Relaxed surfaces of Tm3Cu4Ge4 (Immm)

Miller indices refer to the conventional cell with roughly a = 13.7 Å, b = 6.6 Å, c = 4.1 Å. A slab's termination, or an adsorbate's site, needn't be the most stable one. Unless it was free, the lattice is the bulk crystal's, which may come from another functional.

A (121) slab with H added as an adsorbate (12 Cu, 12 Ge, 1 H and 9 Tm atoms), relaxed in RPBE with the first 17 atoms held:
34
Lattice="8.0186 0 0 -3.0206 9.509 0 0 0 21.9302" pbc="T T F"
Ge -0.124 6.215 6.52
Cu -0.625 3.883 6.661
Ge 4.024 7.445 6.764
Tm 6.335 0.761 7.03
Cu 3.404 1.65 7.235
Ge 0.999 2.135 7.159
Tm 2.471 4.845 7.216
Cu 1.655 7.76 7.159
Tm -1.447 8.672 7.408
Ge 5.103 3.336 7.649
Cu 5.67 5.822 7.675
Ge 1.038 9.344 8.955
Cu 0.249 6.789 9.07
Ge 0.12 0.96 9.357
Tm -0.503 3.931 9.448
Cu 5.707 1.598 9.73
Tm 3.598 7.884 9.715
Cu 4.528 4.613 9.749
Tm 2.694 2.311 9.996
Ge 2.089 5.288 10.058
Ge -1.884 6.5 10.184
Cu -1.162 8.938 10.382
Cu 4.597 0.442 11.793
Ge 5.122 2.925 11.793
Tm 0.617 7.095 11.994
Tm -0.269 1.348 12.201
Ge 1.108 4.136 12.22
Cu -1.322 4.769 12.237
Tm 3.822 5.46 12.436
Cu -2.387 7.806 12.425
Ge 3.209 8.283 12.646
Ge 2.33 0.058 12.838
Cu 2.777 2.408 12.76
H 5.983 6.151 13.068

A (121) slab with H added as an adsorbate (12 Cu, 12 Ge, 1 H and 9 Tm atoms), relaxed in RPBE with the first 17 atoms held:
34
Lattice="8.0186 0 0 -3.0206 9.509 0 0 0 21.9302" pbc="T T F"
Ge -0.124 6.215 6.52
Cu -0.625 3.883 6.661
Ge 4.024 7.445 6.764
Tm 6.335 0.761 7.03
Cu 3.404 1.65 7.235
Ge 0.999 2.135 7.159
Tm 2.471 4.845 7.216
Cu 1.655 7.76 7.159
Tm -1.447 8.672 7.408
Ge 5.103 3.336 7.649
Cu 5.67 5.822 7.675
Ge 1.038 9.344 8.955
Cu 0.249 6.789 9.07
Ge 0.12 0.96 9.357
Tm -0.503 3.931 9.448
Cu 5.707 1.598 9.73
Tm 3.598 7.884 9.715
Cu 4.517 4.663 9.704
Tm 2.705 2.338 9.975
Ge 2.078 5.305 10.074
Cu -1.093 8.982 10.368
Ge -1.858 6.422 10.472
Cu 4.481 0.451 11.722
Ge 5.121 2.927 11.779
Tm 0.617 7.1 12.011
Tm -0.2 1.49 12.216
Cu -1.211 4.628 12.205
Ge 1.203 4.16 12.295
Cu -2.454 7.977 12.291
Tm 3.878 5.503 12.383
Ge 3.207 8.462 12.602
Cu 2.821 2.386 12.76
Ge 2.313 0.043 12.93
H 2.512 7.151 13.456

A (121) slab with N added as an adsorbate (12 Cu, 12 Ge, 1 N and 9 Tm atoms), relaxed in RPBE with the first 17 atoms held:
34
Lattice="8.0186 0 0 -3.0206 9.509 0 0 0 21.9302" pbc="T T F"
Ge -0.124 6.215 6.52
Cu -0.625 3.883 6.661
Ge 4.024 7.445 6.764
Tm 6.335 0.761 7.03
Cu 3.404 1.65 7.235
Ge 0.999 2.135 7.159
Tm 2.471 4.845 7.216
Cu 1.655 7.76 7.159
Tm -1.447 8.672 7.408
Ge 5.103 3.336 7.649
Cu 5.67 5.822 7.675
Ge 1.038 9.344 8.955
Cu 0.249 6.789 9.07
Ge 0.12 0.96 9.357
Tm -0.503 3.931 9.448
Cu 5.707 1.598 9.73
Tm 3.598 7.884 9.715
Cu 4.515 4.664 9.727
Tm 2.692 2.334 9.959
Ge 2.087 5.324 10.082
Cu -1.054 8.964 10.363
Ge -1.869 6.429 10.49
Cu 4.437 0.378 11.649
Ge 5.075 2.87 11.802
Ge 1.144 4.012 12.132
Tm -0.263 1.46 12.194
Cu -1.261 4.573 12.179
Tm 0.635 7.007 12.248
Cu -2.512 8.035 12.224
Tm 3.777 5.5 12.564
Cu 2.809 2.349 12.767
Ge 3.189 8.548 12.777
Ge 2.281 0.033 12.934
N 2.455 6.953 13.416

A (121) slab with N added as an adsorbate (12 Cu, 12 Ge, 1 N and 9 Tm atoms), relaxed in RPBE with the first 17 atoms held:
34
Lattice="8.0186 0 0 -3.0206 9.509 0 0 0 21.9302" pbc="T T F"
Ge -0.124 6.215 6.52
Cu -0.625 3.883 6.661
Ge 4.024 7.445 6.764
Tm 6.335 0.761 7.03
Cu 3.404 1.65 7.235
Ge 0.999 2.135 7.159
Tm 2.471 4.845 7.216
Cu 1.655 7.76 7.159
Tm -1.447 8.672 7.408
Ge 5.103 3.336 7.649
Cu 5.67 5.822 7.675
Ge 1.038 9.344 8.955
Cu 0.249 6.789 9.07
Ge 0.12 0.96 9.357
Tm -0.503 3.931 9.448
Cu 5.707 1.598 9.73
Tm 3.598 7.884 9.715
Cu 4.504 4.678 9.69
Tm 2.723 2.344 9.973
Ge 2.067 5.316 10.103
Ge -1.889 6.529 10.287
Cu -1.093 8.981 10.395
Cu 4.563 0.378 11.733
Ge 5.177 2.875 11.753
Tm -0.248 1.375 12.19
Tm 0.411 6.948 12.175
Ge 1.318 4.062 12.278
Cu -1.062 4.335 12.443
Tm 4.172 5.541 12.425
N -1.697 6.2 12.451
Cu -2.45 8.097 12.482
Ge 3.151 8.271 12.642
Cu 2.963 2.396 12.765
Ge 2.372 0.125 12.915

A (121) slab with N added as an adsorbate (12 Cu, 12 Ge, 1 N and 9 Tm atoms), relaxed in RPBE with the first 17 atoms held:
34
Lattice="8.0186 0 0 -3.0206 9.509 0 0 0 21.9302" pbc="T T F"
Ge -0.124 6.215 6.52
Cu -0.625 3.883 6.661
Ge 4.024 7.445 6.764
Tm 6.335 0.761 7.03
Cu 3.404 1.65 7.235
Ge 0.999 2.135 7.159
Tm 2.471 4.845 7.216
Cu 1.655 7.76 7.159
Tm -1.447 8.672 7.408
Ge 5.103 3.336 7.649
Cu 5.67 5.822 7.675
Ge 1.038 9.344 8.955
Cu 0.249 6.789 9.07
Ge 0.12 0.96 9.357
Tm -0.503 3.931 9.448
Cu 5.707 1.598 9.73
Tm 3.598 7.884 9.715
Cu 4.511 4.743 9.679
Tm 2.781 2.31 10.011
Ge 2.056 5.179 9.991
Cu -1.162 8.987 10.361
Ge -1.845 6.516 10.455
Ge 5.294 3.107 11.721
N 2.902 7.469 11.751
Tm 0.763 7.261 11.901
Tm -0.021 1.678 12.207
Cu -1.101 4.851 12.225
Ge 1.29 4.325 12.345
Cu 4.885 0.819 12.423
Tm 3.953 5.669 12.384
Cu -2.091 7.975 12.594
Ge 2.522 0.283 12.763
Cu 3.008 2.657 12.78
Ge 3.628 8.732 13.017

A (121) slab (12 Cu, 12 Ge and 9 Tm atoms), relaxed in RPBE with the first 17 atoms held:
33
Lattice="8.0186 0 0 -3.0206 9.509 0 0 0 21.9302" pbc="T T F"
Ge -0.124 6.215 6.52
Cu -0.625 3.883 6.661
Ge 4.024 7.445 6.764
Tm 6.335 0.761 7.03
Cu 3.404 1.65 7.235
Ge 0.999 2.135 7.159
Tm 2.471 4.845 7.216
Cu 1.655 7.76 7.159
Tm -1.447 8.672 7.408
Ge 5.103 3.336 7.649
Cu 5.67 5.822 7.675
Ge 1.038 9.344 8.955
Cu 0.249 6.789 9.07
Ge 0.12 0.96 9.357
Tm -0.503 3.931 9.448
Cu 5.707 1.598 9.73
Tm 3.598 7.884 9.715
Cu 4.508 4.656 9.702
Tm 2.703 2.327 9.978
Ge 2.077 5.297 10.074
Cu -1.078 8.982 10.365
Ge -1.864 6.423 10.473
Cu 4.545 0.432 11.748
Ge 5.119 2.925 11.771
Tm 0.626 7.092 12.029
Tm -0.268 1.411 12.211
Cu -1.202 4.613 12.197
Ge 1.202 4.119 12.274
Cu -2.472 8.001 12.276
Tm 3.882 5.492 12.399
Ge 3.174 8.316 12.663
Cu 2.825 2.362 12.767
Ge 2.327 0.036 12.928
